Relaxed structures from a DFT study of the reaction N (adatom) + As (top layer) → N (top layer) + As (adatom) (an adatom's exchange into the top layer) on clean InAs(110)

They can include metastable forms and reference structures, such as a clean host or a free molecule. Learned potentials proposed many of the starting structures, and made any amorphous part.

A slab (As30H12In30N, net moment 1 μB), relaxed in r2SCAN+rVV10 with the first 24 atoms held:
73
Lattice="12.9031 0 0 0 12.1652 0 0 0 22.5" pbc="T T F"
H 0 1.01 6
H 4.301 1.01 6
H 8.602 1.01 6
H 0 7.093 6
H 4.301 7.093 6
H 8.602 7.093 6
H 2.151 3.679 6.18
H 6.452 3.679 6.18
H 10.753 3.679 6.18
H 2.151 9.761 6.18
H 6.452 9.761 6.18
H 10.753 9.761 6.18
In 0 0 7.429
In 4.301 0 7.429
In 8.602 0 7.429
As 2.151 4.562 7.429
As 6.452 4.562 7.429
As 10.753 4.562 7.429
In 0 6.083 7.429
In 4.301 6.083 7.429
In 8.602 6.083 7.429
As 2.151 10.645 7.429
As 6.452 10.645 7.429
As 10.753 10.645 7.429
In 10.755 2.941 9.531
In 2.152 2.955 9.545
In 6.44 2.951 9.537
In 2.158 9.04 9.546
In 6.446 9.036 9.538
In 10.758 9.029 9.528
As 0.007 1.422 9.61
As 4.296 1.42 9.614
As 8.594 1.435 9.597
As 0.007 7.515 9.595
As 4.302 7.505 9.612
As 8.6 7.516 9.6
As 2.144 4.424 11.749
As 6.447 4.428 11.732
As 10.743 4.432 11.715
In 12.901 5.946 11.68
In 4.289 5.956 11.723
In 8.593 5.966 11.701
As 6.446 10.523 11.726
As 10.76 10.545 11.69
In 8.599 12.049 11.697
In 0.03 12.056 11.734
In 4.288 12.061 11.746
As 2.162 10.489 11.764
As 8.634 1.407 13.849
As 8.61 7.519 13.843
As 12.873 7.54 13.777
As 0.036 1.451 13.872
As 4.276 1.464 13.882
In 6.479 2.915 13.934
In 10.776 2.953 13.928
As 4.313 7.504 13.876
In 10.742 9.086 13.902
In 2.142 9.024 14.022
In 6.454 9.053 13.95
In 2.144 3.069 14.076
In 8.659 5.526 15.504
In 4.306 11.632 15.55
In 4.588 5.577 15.592
In 0.004 11.627 15.552
In 8.608 11.605 15.555
In 12.596 5.856 15.717
As 6.613 4.162 16.285
As 10.736 4.188 16.284
As 6.452 10.33 16.276
As 10.763 10.311 16.255
As 2.155 10.352 16.309
As 2.448 4.336 16.49
N 1.433 5.758 16.837

A slab (As30H12In30N, net moment 1 μB), relaxed in r2SCAN+rVV10 with the first 24 atoms held:
73
Lattice="12.9031 0 0 0 12.1652 0 0 0 22.5" pbc="T T F"
H 0 1.01 6
H 4.301 1.01 6
H 8.602 1.01 6
H 0 7.093 6
H 4.301 7.093 6
H 8.602 7.093 6
H 2.151 3.679 6.18
H 6.452 3.679 6.18
H 10.753 3.679 6.18
H 2.151 9.761 6.18
H 6.452 9.761 6.18
H 10.753 9.761 6.18
In 0 0 7.429
In 4.301 0 7.429
In 8.602 0 7.429
As 2.151 4.562 7.429
As 6.452 4.562 7.429
As 10.753 4.562 7.429
In 0 6.083 7.429
In 4.301 6.083 7.429
In 8.602 6.083 7.429
As 2.151 10.645 7.429
As 6.452 10.645 7.429
As 10.753 10.645 7.429
In 2.146 2.955 9.538
In 6.453 2.954 9.547
In 10.756 2.962 9.546
In 2.126 9.021 9.526
In 6.463 9.024 9.527
In 10.76 9.031 9.54
As 4.298 1.436 9.593
As 8.611 1.436 9.6
As 12.901 1.431 9.611
As 4.297 7.521 9.595
As 8.608 7.498 9.615
As 12.894 7.489 9.612
In 4.266 11.993 11.647
As 2.15 4.438 11.73
In 8.606 5.947 11.731
In 4.292 5.972 11.698
In 12.9 5.968 11.743
As 2.108 10.502 11.709
As 10.791 10.507 11.737
As 6.474 10.552 11.678
In 8.651 12.046 11.7
As 6.435 4.431 11.752
As 10.756 4.428 11.757
In 0 12.104 11.761
As 4.221 1.326 13.792
As 8.617 1.421 13.835
As 4.339 7.579 13.788
As 8.594 7.558 13.824
As 12.901 1.509 13.921
In 6.358 2.818 13.882
As 0.028 7.492 13.9
In 2.149 9.053 13.949
In 6.467 9.119 13.907
In 2.2 3.001 13.976
In 10.714 3.027 14.037
In 10.783 9.038 13.974
In 8.618 11.631 15.543
In 0.01 11.643 15.561
In 4.295 11.59 15.56
In 0.135 5.543 15.653
In 4.548 5.81 15.681
In 8.591 5.803 15.741
As 6.906 3.671 16.314
As 2.42 4.32 16.287
As 10.752 4.368 16.349
As 2.14 10.315 16.284
As 6.469 10.333 16.265
As 10.766 10.344 16.283
N 6.52 5.496 16.419

A slab (As30H12In30N, net moment 1 μB), relaxed in r2SCAN+rVV10 with the first 24 atoms held:
73
Lattice="12.9031 0 0 0 12.1652 0 0 0 22.5" pbc="T T F"
H 0 1.01 6
H 4.301 1.01 6
H 8.602 1.01 6
H 0 7.093 6
H 4.301 7.093 6
H 8.602 7.093 6
H 2.151 3.679 6.18
H 6.452 3.679 6.18
H 10.753 3.679 6.18
H 2.151 9.761 6.18
H 6.452 9.761 6.18
H 10.753 9.761 6.18
In 0 0 7.429
In 4.301 0 7.429
In 8.602 0 7.429
As 2.151 4.562 7.429
As 6.452 4.562 7.429
As 10.753 4.562 7.429
In 0 6.083 7.429
In 4.301 6.083 7.429
In 8.602 6.083 7.429
As 2.151 10.645 7.429
As 6.452 10.645 7.429
As 10.753 10.645 7.429
In 2.153 2.955 9.547
In 6.455 2.962 9.546
In 10.749 2.955 9.538
In 2.162 9.024 9.527
In 6.459 9.031 9.539
In 10.729 9.021 9.526
As 4.31 1.436 9.6
As 8.6 1.431 9.611
As 12.9 1.436 9.593
As 4.307 7.498 9.615
As 8.593 7.489 9.612
As 12.9 7.521 9.596
In 12.868 11.994 11.648
As 10.752 4.438 11.73
In 4.304 5.946 11.73
In 8.599 5.968 11.743
In 12.895 5.97 11.698
As 6.49 10.506 11.736
As 10.71 10.502 11.709
As 2.173 10.553 11.678
In 4.35 12.045 11.699
As 2.135 4.43 11.753
As 6.454 4.428 11.757
In 8.602 12.105 11.761
As 12.824 1.327 13.792
As 4.315 1.419 13.835
As 0.037 7.58 13.788
As 4.292 7.557 13.823
As 8.599 1.509 13.921
In 2.059 2.819 13.884
As 8.629 7.492 13.9
In 2.165 9.119 13.906
In 10.75 9.053 13.948
In 6.412 3.027 14.036
In 10.802 3.001 13.976
In 6.481 9.038 13.973
In 4.317 11.63 15.544
In 8.612 11.643 15.56
In 12.896 11.59 15.559
In 8.732 5.542 15.652
In 0.243 5.811 15.682
In 4.283 5.803 15.741
As 2.6 3.669 16.319
As 11.018 4.32 16.287
As 6.444 4.368 16.349
As 2.166 10.333 16.265
As 6.465 10.343 16.282
As 10.741 10.315 16.284
N 2.215 5.495 16.421

A slab (As30H12In30N, net moment 1 μB), relaxed in r2SCAN+rVV10 with the first 24 atoms held:
73
Lattice="12.9031 0 0 0 12.1652 0 0 0 25" pbc="T T F"
H 0 1.01 6
H 4.301 1.01 6
H 8.602 1.01 6
H 0 7.093 6
H 4.301 7.093 6
H 8.602 7.093 6
H 2.151 3.679 6.18
H 6.452 3.679 6.18
H 10.753 3.679 6.18
H 2.151 9.761 6.18
H 6.452 9.761 6.18
H 10.753 9.761 6.18
In 0 0 7.429
In 4.301 0 7.429
In 8.602 0 7.429
As 2.151 4.562 7.429
As 6.452 4.562 7.429
As 10.753 4.562 7.429
In 0 6.083 7.429
In 4.301 6.083 7.429
In 8.602 6.083 7.429
As 2.151 10.645 7.429
As 6.452 10.645 7.429
As 10.753 10.645 7.429
In 10.755 2.941 9.531
In 2.152 2.955 9.545
In 6.44 2.951 9.537
In 2.159 9.04 9.546
In 6.445 9.036 9.538
In 10.758 9.029 9.528
As 0.007 1.422 9.61
As 4.295 1.419 9.614
As 8.594 1.435 9.597
As 0.007 7.515 9.595
As 4.302 7.505 9.612
As 8.6 7.517 9.6
As 2.144 4.424 11.749
As 6.447 4.429 11.732
As 10.744 4.433 11.715
In 12.901 5.947 11.681
In 4.288 5.956 11.723
In 8.593 5.966 11.701
As 6.446 10.523 11.726
As 10.76 10.544 11.691
In 8.6 12.049 11.696
In 0.03 12.056 11.734
In 4.288 12.061 11.746
As 2.162 10.489 11.764
As 8.633 1.406 13.849
As 8.609 7.518 13.843
As 12.872 7.541 13.778
As 0.036 1.452 13.872
As 4.275 1.464 13.882
In 6.479 2.915 13.933
In 10.775 2.953 13.929
As 4.312 7.503 13.876
In 10.741 9.086 13.904
In 2.141 9.024 14.022
In 6.453 9.053 13.95
In 2.145 3.07 14.077
In 8.659 5.526 15.504
In 4.306 11.632 15.55
In 4.587 5.575 15.59
In 0.004 11.628 15.552
In 8.608 11.606 15.556
In 12.595 5.856 15.718
As 6.612 4.161 16.286
As 10.735 4.188 16.284
As 6.451 10.329 16.276
As 10.763 10.313 16.256
As 2.155 10.352 16.308
As 2.447 4.333 16.495
N 1.436 5.761 16.832

A slab (As30H12In30N, net moment 1 μB), relaxed in r2SCAN+rVV10 with the first 24 atoms held:
73
Lattice="12.9031 0 0 0 12.1652 0 0 0 25" pbc="T T F"
H 0 1.01 6
H 4.301 1.01 6
H 8.602 1.01 6
H 0 7.093 6
H 4.301 7.093 6
H 8.602 7.093 6
H 2.151 3.679 6.18
H 6.452 3.679 6.18
H 10.753 3.679 6.18
H 2.151 9.761 6.18
H 6.452 9.761 6.18
H 10.753 9.761 6.18
In 0 0 7.429
In 4.301 0 7.429
In 8.602 0 7.429
As 2.151 4.562 7.429
As 6.452 4.562 7.429
As 10.753 4.562 7.429
In 0 6.083 7.429
In 4.301 6.083 7.429
In 8.602 6.083 7.429
As 2.151 10.645 7.429
As 6.452 10.645 7.429
As 10.753 10.645 7.429
In 2.155 2.932 9.514
In 10.752 2.936 9.509
In 6.471 2.953 9.543
In 2.128 9.037 9.54
In 6.435 9.041 9.535
In 10.765 9.035 9.545
As 4.317 1.434 9.598
As 8.612 1.404 9.616
As 12.901 1.418 9.614
As 4.289 7.518 9.601
As 8.594 7.532 9.592
As 12.898 7.49 9.636
As 2.184 4.443 11.672
As 6.473 4.433 11.738
As 10.73 4.426 11.673
In 0 5.893 11.73
In 4.333 5.983 11.715
In 8.615 6.001 11.703
As 6.429 10.526 11.721
As 2.131 10.559 11.707
In 8.613 11.999 11.719
In 4.284 12.079 11.722
As 10.773 10.459 11.783
In 12.865 12.082 11.761
As 4.325 7.543 13.849
As 8.56 1.378 13.853
As 4.199 1.462 13.871
As 12.825 1.498 13.915
In 6.401 2.889 13.928
In 10.639 2.996 13.91
In 2.06 3.051 13.911
As 0.104 7.408 13.903
As 8.619 7.508 13.877
In 2.153 9.077 13.912
In 6.48 9.055 13.942
In 10.832 8.961 14.032
N 10.335 4.449 15.378
In 8.494 5.374 15.375
In 4.387 5.554 15.518
In 4.293 11.63 15.54
In 0.001 11.635 15.561
In 8.601 11.579 15.556
As 2.089 4.498 16.14
As 0.751 6.571 16.127
As 6.423 4.151 16.283
As 2.148 10.334 16.258
As 6.432 10.329 16.274
As 10.77 10.329 16.304
In 11.711 4.805 16.875
